Relaxed structures from a DFT study of Mg on Al's site at the threading edge (a-type) dislocation in AlN (P63mc)

They can include metastable forms and reference structures, such as a clean host or a free molecule. Learned potentials proposed many of the starting structures, and made any amorphous part.

The defect in the dipole's cell (Al339MgN340, charge -1), relaxed in r2SCAN:
680
Lattice="26.4386 0 -0.0002 1.6211 26.9622 -0.0001 0 0 9.9566" pbc="T T T"
Al 23.446 18.973 0.012
N 8.98 9.06 1.824
N 22.186 16.223 1.841
N 23.476 19.096 1.846
N 18.913 0.213 1.9
N 22.189 0.182 1.896
N 15.62 0.347 1.898
N 25.489 0.27 1.9
N 2.375 0.427 1.898
N 12.299 0.54 1.899
N 5.701 0.591 1.899
N 8.999 0.651 1.901
N 20.568 2.834 1.895
N 23.811 2.847 1.896
N 0.647 2.946 1.898
N 17.321 2.908 1.897
N 3.963 3.107 1.899
N 14.033 3.062 1.899
N 7.327 3.304 1.903
N 10.681 3.28 1.902
N 19.006 5.522 1.894
N 22.19 5.488 1.893
N 25.383 5.534 1.895
N 15.801 5.636 1.899
N 2.171 5.659 1.9
N 12.527 5.842 1.907
N 5.467 5.874 1.908
N 8.983 6.247 1.933
N 20.658 8.189 1.884
N 23.725 8.191 1.885
N 17.612 8.282 1.885
N 26.779 8.29 1.886
N 3.335 8.479 1.883
N 14.623 8.462 1.882
N 11.749 8.735 1.86
N 6.204 8.765 1.858
N 22.19 10.882 1.875
N 19.207 10.95 1.876
N 25.175 10.95 1.877
N 1.68 11.142 1.88
N 16.267 11.138 1.879
N 4.584 11.388 1.874
N 13.365 11.373 1.874
N 7.483 11.627 1.86
N 10.476 11.62 1.86
N 20.713 13.602 1.864
N 23.664 13.599 1.866
N 17.803 13.811 1.874
N 26.577 13.805 1.876
N 3.05 14.042 1.879
N 14.894 14.041 1.877
N 5.981 14.247 1.874
N 11.97 14.243 1.873
N 8.977 14.315 1.871
N 25.049 16.448 1.868
N 19.325 16.464 1.861
N 1.509 16.702 1.88
N 16.428 16.714 1.874
N 4.458 16.892 1.879
N 13.485 16.896 1.877
N 7.463 16.989 1.878
N 10.487 16.99 1.878
N 20.898 19.123 1.85
N 26.297 19.348 1.883
N 18.064 19.372 1.867
N 2.837 19.522 1.88
N 15.096 19.54 1.878
N 5.891 19.635 1.883
N 12.054 19.645 1.882
N 8.975 19.678 1.883
N 20.373 21.86 1.9
N 27.326 22.048 1.903
N 17.022 22.088 1.893
N 4.162 22.213 1.894
N 13.777 22.246 1.89
N 7.379 22.307 1.891
N 10.575 22.32 1.89
N 22.162 24.477 1.905
N 25.498 24.542 1.905
N 18.836 24.593 1.898
N 2.407 24.722 1.896
N 15.512 24.792 1.895
N 5.712 24.878 1.895
N 12.233 24.93 1.895
N 8.979 24.959 1.895
N 23.901 21.807 2.056
Al 22.175 17.961 2.449
Al 22.223 20.681 2.392
Al 18.629 21.114 2.44
Al 18.933 2.013 2.475
Al 22.19 1.981 2.474
Al 15.653 2.147 2.475
Al 25.463 2.064 2.477
Al 2.332 2.218 2.477
Al 12.329 2.347 2.476
Al 5.671 2.394 2.477
Al 9 2.466 2.476
Al 20.59 4.628 2.478
Al 23.794 4.641 2.478
Al 0.582 4.736 2.48
Al 17.381 4.702 2.479
Al 3.856 4.895 2.482
Al 14.131 4.855 2.481
Al 7.224 5.099 2.499
Al 10.791 5.07 2.504
Al 19.104 7.316 2.482
Al 22.192 7.281 2.481
Al 25.283 7.327 2.482
Al 1.91 7.449 2.485
Al 16.049 7.429 2.484
Al 4.902 7.638 2.487
Al 13.06 7.612 2.486
Al 7.716 7.941 2.495
Al 10.227 7.916 2.491
Al 20.68 9.978 2.479
Al 23.701 9.98 2.48
Al 17.683 10.077 2.48
Al 26.703 10.084 2.482
Al 3.215 10.278 2.481
Al 14.737 10.264 2.479
Al 6.113 10.539 2.477
Al 11.838 10.516 2.475
Al 8.977 10.76 2.475
Al 19.206 12.735 2.476
Al 22.188 12.661 2.475
Al 25.172 12.734 2.478
Al 1.663 12.94 2.479
Al 16.282 12.938 2.476
Al 4.574 13.177 2.478
Al 13.373 13.166 2.476
Al 7.494 13.38 2.48
Al 10.458 13.373 2.479
Al 20.698 15.369 2.469
Al 23.671 15.364 2.474
Al 17.809 15.608 2.471
Al 26.569 15.599 2.477
Al 3.037 15.839 2.478
Al 14.905 15.839 2.475
Al 5.983 16.024 2.479
Al 11.964 16.021 2.478
Al 8.975 16.087 2.479
Al 24.957 18.236 2.47
Al 19.415 18.259 2.454
Al 1.398 18.503 2.476
Al 16.533 18.514 2.471
Al 4.39 18.68 2.476
Al 13.549 18.684 2.475
Al 7.442 18.772 2.477
Al 10.506 18.773 2.476
Al 25.695 21.092 2.457
Al 2.571 21.297 2.465
Al 15.353 21.318 2.464
Al 5.792 21.419 2.472
Al 12.155 21.43 2.471
Al 8.978 21.463 2.473
Al 23.838 23.619 2.479
Al 20.486 23.651 2.453
Al 27.209 23.831 2.464
Al 17.134 23.876 2.464
Al 4.089 23.998 2.471
Al 13.844 24.037 2.47
Al 7.359 24.096 2.473
Al 10.598 24.111 2.473
Al 22.169 26.288 2.469
Al 25.471 26.345 2.469
Al 18.87 26.396 2.47
Al 2.361 26.51 2.474
Al 15.548 26.591 2.471
Al 5.685 26.671 2.474
Al 12.251 26.731 2.473
Al 8.979 26.759 2.474
N 7.686 7.848 4.346
N 10.26 7.83 4.346
N 8.976 10.73 4.333
N 20.686 15.335 4.345
N 23.683 15.331 4.348
N 22.186 17.895 4.307
N 19.402 18.214 4.335
N 18.93 2.038 4.386
N 22.191 2.009 4.386
N 25.467 2.096 4.386
N 15.648 2.173 4.388
N 2.336 2.25 4.388
N 5.676 2.424 4.392
N 12.321 2.375 4.392
N 8.999 2.491 4.392
N 20.591 4.644 4.382
N 17.383 4.717 4.384
N 23.794 4.659 4.382
N 0.579 4.756 4.384
N 3.852 4.918 4.389
N 14.133 4.874 4.389
N 7.237 5.13 4.396
N 10.768 5.106 4.396
N 19.109 7.315 4.373
N 22.192 7.283 4.374
N 25.279 7.328 4.374
N 1.895 7.441 4.372
N 16.062 7.419 4.372
N 4.87 7.612 4.366
N 13.09 7.586 4.366
N 20.677 9.968 4.367
N 23.704 9.97 4.368
N 17.676 10.06 4.368
N 26.709 10.069 4.369
N 14.731 10.241 4.368
N 3.22 10.257 4.369
N 6.117 10.509 4.357
N 11.833 10.487 4.358
N 22.188 12.643 4.36
N 19.192 12.712 4.361
N 25.185 12.713 4.363
N 1.677 12.918 4.368
N 16.266 12.913 4.366
N 13.357 13.142 4.365
N 4.589 13.154 4.366
N 7.501 13.359 4.356
N 10.449 13.352 4.356
N 17.793 15.579 4.358
N 26.58 15.576 4.364
N 3.048 15.817 4.369
N 14.892 15.816 4.366
N 5.991 16.009 4.366
N 11.955 16.005 4.365
N 8.975 16.075 4.364
N 24.953 18.206 4.35
N 1.398 18.481 4.369
N 16.532 18.493 4.365
N 4.393 18.671 4.373
N 13.548 18.674 4.371
N 7.443 18.769 4.373
N 10.507 18.769 4.372
N 22.11 20.696 4.438
N 18.623 21.115 4.385
N 25.733 21.096 4.412
N 2.577 21.306 4.383
N 15.356 21.324 4.382
N 5.794 21.429 4.381
N 12.157 21.438 4.38
N 8.98 21.473 4.38
N 20.483 23.683 4.384
N 23.852 23.692 4.416
N 17.128 23.902 4.383
N 27.221 23.867 4.383
N 4.096 24.025 4.384
N 7.363 24.118 4.384
N 10.599 24.129 4.383
N 13.841 24.057 4.383
N 22.167 26.323 4.388
N 18.863 26.424 4.388
N 25.478 26.39 4.385
N 2.369 26.547 4.386
N 15.541 26.619 4.387
N 5.692 26.702 4.387
N 8.982 26.784 4.387
N 12.247 26.755 4.387
Al 12.54 5.847 4.942
Al 5.45 5.881 4.941
Al 8.978 6.301 4.864
Al 8.979 9.001 4.944
Al 18.917 0.23 4.961
Al 22.191 0.202 4.964
Al 25.489 0.296 4.962
Al 15.621 0.367 4.961
Al 2.374 0.455 4.964
Al 5.7 0.614 4.962
Al 12.298 0.561 4.96
Al 8.998 0.669 4.96
Al 20.57 2.849 4.963
Al 17.323 2.923 4.962
Al 23.811 2.865 4.963
Al 0.644 2.968 4.963
Al 3.96 3.131 4.961
Al 14.034 3.082 4.96
Al 7.325 3.328 4.955
Al 10.68 3.305 4.954
Al 19.012 5.529 4.963
Al 22.19 5.497 4.964
Al 25.377 5.544 4.963
Al 15.813 5.642 4.959
Al 2.158 5.669 4.959
Al 20.659 8.186 4.967
Al 23.724 8.189 4.967
Al 17.615 8.274 4.967
Al 26.775 8.284 4.967
Al 14.63 8.445 4.967
Al 3.327 8.465 4.967
Al 6.208 8.729 4.959
Al 11.746 8.7 4.958
Al 19.2 10.938 4.967
Al 22.19 10.874 4.968
Al 25.181 10.94 4.969
Al 1.688 11.126 4.968
Al 16.258 11.119 4.966
Al 4.595 11.366 4.966
Al 13.354 11.35 4.965
Al 7.492 11.599 4.964
Al 10.464 11.591 4.963
Al 20.706 13.586 4.965
Al 23.67 13.584 4.968
Al 17.791 13.792 4.963
Al 26.588 13.79 4.967
Al 3.062 14.024 4.967
Al 14.881 14.02 4.965
Al 5.992 14.229 4.968
Al 11.957 14.224 4.966
Al 8.976 14.3 4.966
Al 22.185 16.2 4.959
Al 19.324 16.442 4.957
Al 25.048 16.433 4.965
Al 1.511 16.689 4.968
Al 16.426 16.695 4.963
Al 4.461 16.879 4.97
Al 13.481 16.881 4.967
Al 7.464 16.981 4.969
Al 10.484 16.981 4.968
Al 20.929 19.044 4.952
Al 23.434 19.026 4.999
Al 18.101 19.346 4.964
Al 26.266 19.33 4.973
Al 2.819 19.517 4.972
Al 15.113 19.531 4.967
Al 5.884 19.635 4.97
Al 12.06 19.643 4.968
Al 8.975 19.679 4.968
Al 20.388 21.876 4.968
Al 23.99 21.892 5.001
Al 17.036 22.102 4.96
Al 27.328 22.074 4.968
Al 4.154 22.229 4.965
Al 7.376 22.32 4.966
Al 10.578 22.331 4.965
Al 13.785 22.258 4.963
Al 22.167 24.5 4.967
Al 18.843 24.607 4.96
Al 25.51 24.582 4.968
Al 2.403 24.749 4.965
Al 15.516 24.811 4.961
Al 5.71 24.9 4.964
Al 12.234 24.947 4.962
Al 8.979 24.977 4.963
N 11.749 8.735 6.838
N 6.204 8.765 6.837
N 8.98 9.06 6.802
N 7.483 11.627 6.838
N 10.476 11.62 6.839
N 20.713 13.601 6.842
N 23.663 13.6 6.844
N 8.977 14.315 6.85
N 22.184 16.222 6.816
N 19.323 16.461 6.839
N 25.046 16.454 6.846
N 20.882 19.102 6.807
N 23.462 19.118 6.847
N 26.302 19.341 6.844
N 18.061 19.37 6.845
N 18.913 0.213 6.874
N 22.19 0.181 6.878
N 15.62 0.345 6.876
N 25.493 0.275 6.875
N 2.377 0.429 6.876
N 12.299 0.54 6.877
N 5.701 0.592 6.878
N 8.999 0.651 6.879
N 20.568 2.834 6.874
N 23.811 2.848 6.874
N 0.648 2.947 6.875
N 17.321 2.907 6.875
N 3.964 3.108 6.878
N 14.033 3.061 6.877
N 7.327 3.305 6.881
N 10.681 3.28 6.88
N 19.006 5.522 6.872
N 22.19 5.488 6.871
N 25.383 5.534 6.873
N 15.801 5.636 6.877
N 2.171 5.659 6.878
N 12.528 5.842 6.885
N 5.467 5.874 6.886
N 8.983 6.247 6.912
N 20.658 8.189 6.863
N 23.725 8.191 6.863
N 17.612 8.282 6.863
N 26.779 8.29 6.864
N 3.335 8.48 6.861
N 14.623 8.462 6.86
N 19.207 10.95 6.854
N 22.19 10.882 6.854
N 25.175 10.951 6.856
N 1.68 11.143 6.858
N 16.267 11.137 6.857
N 4.584 11.388 6.852
N 13.365 11.373 6.852
N 17.802 13.81 6.852
N 26.577 13.807 6.854
N 3.05 14.042 6.856
N 14.894 14.04 6.855
N 5.981 14.247 6.852
N 11.97 14.243 6.851
N 1.51 16.702 6.856
N 16.428 16.713 6.853
N 4.459 16.891 6.857
N 13.485 16.896 6.855
N 7.463 16.989 6.856
N 10.487 16.99 6.856
N 2.839 19.522 6.86
N 15.094 19.54 6.856
N 5.892 19.635 6.861
N 12.053 19.645 6.86
N 8.975 19.678 6.861
N 20.376 21.85 6.867
N 23.966 21.854 6.904
N 17.02 22.089 6.867
N 27.352 22.058 6.866
N 4.167 22.214 6.868
N 13.777 22.247 6.868
N 7.38 22.307 6.869
N 10.576 22.32 6.868
N 22.154 24.48 6.873
N 18.838 24.588 6.876
N 25.523 24.56 6.873
N 2.412 24.726 6.875
N 15.512 24.791 6.873
N 5.713 24.879 6.873
N 12.233 24.93 6.873
N 8.98 24.959 6.874
Al 20.698 15.367 7.448
Al 22.175 17.957 7.428
Al 24.952 18.247 7.447
Al 19.404 18.251 7.438
Al 16.528 18.513 7.45
Al 22.059 20.648 7.364
Al 18.611 21.112 7.426
Al 25.76 21.085 7.447
Al 2.583 21.299 7.449
Al 15.35 21.318 7.442
Al 12.155 21.43 7.449
Al 20.488 23.651 7.442
Al 17.133 23.876 7.445
Al 13.843 24.037 7.448
Al 18.871 26.395 7.448
Al 15.548 26.59 7.45
Al 18.932 2.013 7.454
Al 22.19 1.982 7.455
Al 15.653 2.147 7.453
Al 25.465 2.067 7.456
Al 2.333 2.219 7.456
Al 12.329 2.347 7.454
Al 5.671 2.395 7.455
Al 9 2.466 7.455
Al 20.59 4.628 7.457
Al 23.794 4.641 7.457
Al 0.582 4.737 7.458
Al 17.381 4.702 7.457
Al 3.856 4.895 7.46
Al 14.131 4.855 7.459
Al 7.225 5.099 7.477
Al 10.791 5.07 7.482
Al 19.104 7.316 7.46
Al 22.192 7.281 7.459
Al 25.283 7.327 7.461
Al 1.91 7.449 7.463
Al 16.049 7.429 7.462
Al 4.902 7.638 7.465
Al 13.06 7.612 7.464
Al 7.716 7.941 7.473
Al 10.227 7.916 7.469
Al 20.68 9.978 7.458
Al 23.701 9.98 7.458
Al 17.683 10.077 7.459
Al 26.703 10.085 7.46
Al 3.214 10.278 7.459
Al 14.737 10.263 7.457
Al 6.113 10.539 7.455
Al 11.838 10.516 7.454
Al 8.977 10.76 7.453
Al 19.206 12.734 7.454
Al 22.188 12.661 7.454
Al 25.172 12.735 7.456
Al 1.662 12.941 7.456
Al 16.282 12.937 7.454
Al 4.574 13.177 7.456
Al 13.372 13.165 7.454
Al 7.494 13.379 7.458
Al 10.458 13.373 7.457
Al 23.671 15.366 7.451
Al 17.807 15.605 7.45
Al 26.567 15.602 7.453
Al 3.037 15.838 7.457
Al 14.904 15.838 7.453
Al 5.983 16.024 7.458
Al 11.963 16.021 7.456
Al 8.975 16.087 7.457
Al 1.4 18.5 7.457
Al 4.392 18.679 7.456
Al 13.547 18.684 7.453
Al 7.442 18.772 7.455
Al 10.506 18.773 7.454
Al 5.795 21.419 7.45
Al 8.979 21.464 7.451
Al 23.855 23.663 7.457
Al 27.219 23.835 7.453
Al 4.092 23.998 7.451
Al 7.36 24.096 7.451
Al 10.599 24.111 7.451
Al 22.166 26.29 7.454
Al 25.48 26.353 7.457
Al 2.363 26.513 7.453
Al 5.686 26.672 7.452
Al 12.251 26.731 7.451
Al 8.98 26.759 7.452
N 4.87 7.612 9.344
N 13.09 7.586 9.345
N 7.687 7.847 9.324
N 10.26 7.83 9.324
N 20.677 9.967 9.346
N 23.704 9.97 9.346
N 17.676 10.06 9.346
N 26.71 10.068 9.347
N 14.731 10.241 9.346
N 3.221 10.256 9.347
N 6.117 10.509 9.336
N 11.833 10.487 9.337
N 8.976 10.73 9.311
N 22.187 12.642 9.338
N 19.191 12.71 9.339
N 25.186 12.711 9.341
N 1.679 12.915 9.346
N 16.266 12.913 9.344
N 13.357 13.142 9.343
N 4.59 13.152 9.344
N 7.502 13.358 9.334
N 10.449 13.352 9.334
N 20.684 15.332 9.323
N 23.684 15.328 9.327
N 17.793 15.579 9.337
N 26.585 15.569 9.34
N 3.053 15.812 9.347
N 14.892 15.816 9.344
N 5.993 16.008 9.344
N 11.955 16.005 9.343
N 8.975 16.075 9.343
N 22.173 17.884 9.285
N 19.399 18.215 9.317
N 24.972 18.191 9.326
N 1.413 18.466 9.349
N 16.529 18.492 9.343
N 13.547 18.674 9.349
N 25.853 21.046 9.342
N 23.845 23.819 9.337
N 18.926 2.045 9.364
N 22.191 2.013 9.364
N 25.471 2.1 9.365
N 15.647 2.174 9.366
N 2.337 2.251 9.366
N 5.677 2.424 9.37
N 12.32 2.375 9.37
N 8.999 2.491 9.371
N 20.591 4.645 9.36
N 17.382 4.719 9.362
N 23.794 4.659 9.36
N 0.58 4.758 9.362
N 3.853 4.918 9.367
N 14.132 4.874 9.367
N 7.238 5.13 9.375
N 10.768 5.107 9.374
N 19.108 7.315 9.352
N 22.192 7.283 9.352
N 25.279 7.328 9.352
N 1.896 7.441 9.351
N 16.062 7.42 9.35
N 4.399 18.669 9.351
N 7.446 18.768 9.351
N 10.507 18.769 9.35
N 21.926 20.666 9.359
N 18.601 21.119 9.363
N 2.6 21.308 9.366
N 15.351 21.325 9.36
N 5.8 21.429 9.36
N 12.157 21.438 9.358
N 8.981 21.473 9.358
N 20.481 23.683 9.366
N 17.125 23.903 9.362
N 27.221 23.866 9.368
N 4.098 24.026 9.364
N 7.364 24.118 9.362
N 10.599 24.13 9.361
N 13.84 24.058 9.361
N 22.15 26.347 9.369
N 18.86 26.426 9.365
N 25.492 26.407 9.37
N 2.371 26.548 9.365
N 15.539 26.62 9.365
N 5.693 26.703 9.366
N 8.982 26.784 9.365
N 12.247 26.756 9.365
Al 8.978 6.301 9.842
Al 18.911 0.237 9.941
Al 22.191 0.201 9.936
Al 25.492 0.3 9.943
Al 15.62 0.367 9.939
Al 2.374 0.455 9.942
Al 5.701 0.614 9.94
Al 12.297 0.562 9.939
Al 8.998 0.67 9.939
Al 20.569 2.849 9.941
Al 17.321 2.926 9.941
Al 23.812 2.865 9.941
Al 0.646 2.97 9.942
Al 3.96 3.132 9.939
Al 14.034 3.082 9.938
Al 7.326 3.328 9.933
Al 10.68 3.305 9.932
Al 19.011 5.529 9.941
Al 22.19 5.496 9.942
Al 25.378 5.544 9.941
Al 15.812 5.643 9.937
Al 2.159 5.669 9.937
Al 12.54 5.847 9.92
Al 5.45 5.881 9.92
Al 20.659 8.186 9.945
Al 23.724 8.189 9.945
Al 17.615 8.274 9.945
Al 26.775 8.284 9.946
Al 14.63 8.446 9.945
Al 3.328 8.464 9.946
Al 6.208 8.729 9.937
Al 11.746 8.7 9.936
Al 8.979 9.001 9.923
Al 19.2 10.937 9.946
Al 22.19 10.873 9.946
Al 25.182 10.938 9.947
Al 1.689 11.125 9.946
Al 16.258 11.119 9.944
Al 4.596 11.365 9.944
Al 13.354 11.35 9.943
Al 7.493 11.599 9.942
Al 10.464 11.591 9.942
Al 20.705 13.584 9.944
Al 23.671 13.581 9.946
Al 17.791 13.792 9.941
Al 26.59 13.786 9.945
Al 3.064 14.022 9.946
Al 14.881 14.02 9.943
Al 5.992 14.229 9.946
Al 11.957 14.224 9.945
Al 8.977 14.3 9.944
Al 22.183 16.193 9.939
Al 19.324 16.444 9.935
Al 25.055 16.421 9.943
Al 1.517 16.682 9.947
Al 16.426 16.695 9.942
Al 4.463 16.878 9.948
Al 13.481 16.881 9.946
Al 7.465 16.981 9.947
Al 10.485 16.981 9.946
Al 20.925 19.061 9.938
Al 18.097 19.349 9.941
Al 2.826 19.516 9.948
Al 15.112 19.531 9.946
Al 5.887 19.635 9.948
Al 12.06 19.643 9.947
Al 8.976 19.679 9.947
Mg 23.919 21.855 9.905
Al 17.032 22.103 9.941
Al 27.331 22.059 9.943
Al 4.161 22.23 9.946
Al 7.379 22.321 9.944
Al 10.578 22.331 9.943
Al 13.783 22.258 9.942
Al 22.182 24.515 9.935
Al 18.846 24.606 9.938
Al 25.485 24.583 9.937
Al 2.4 24.747 9.942
Al 15.515 24.811 9.939
Al 5.71 24.901 9.943
Al 12.234 24.947 9.941
Al 8.98 24.977 9.942
Al 26.286 19.33 9.95
Al 20.391 21.859 9.952
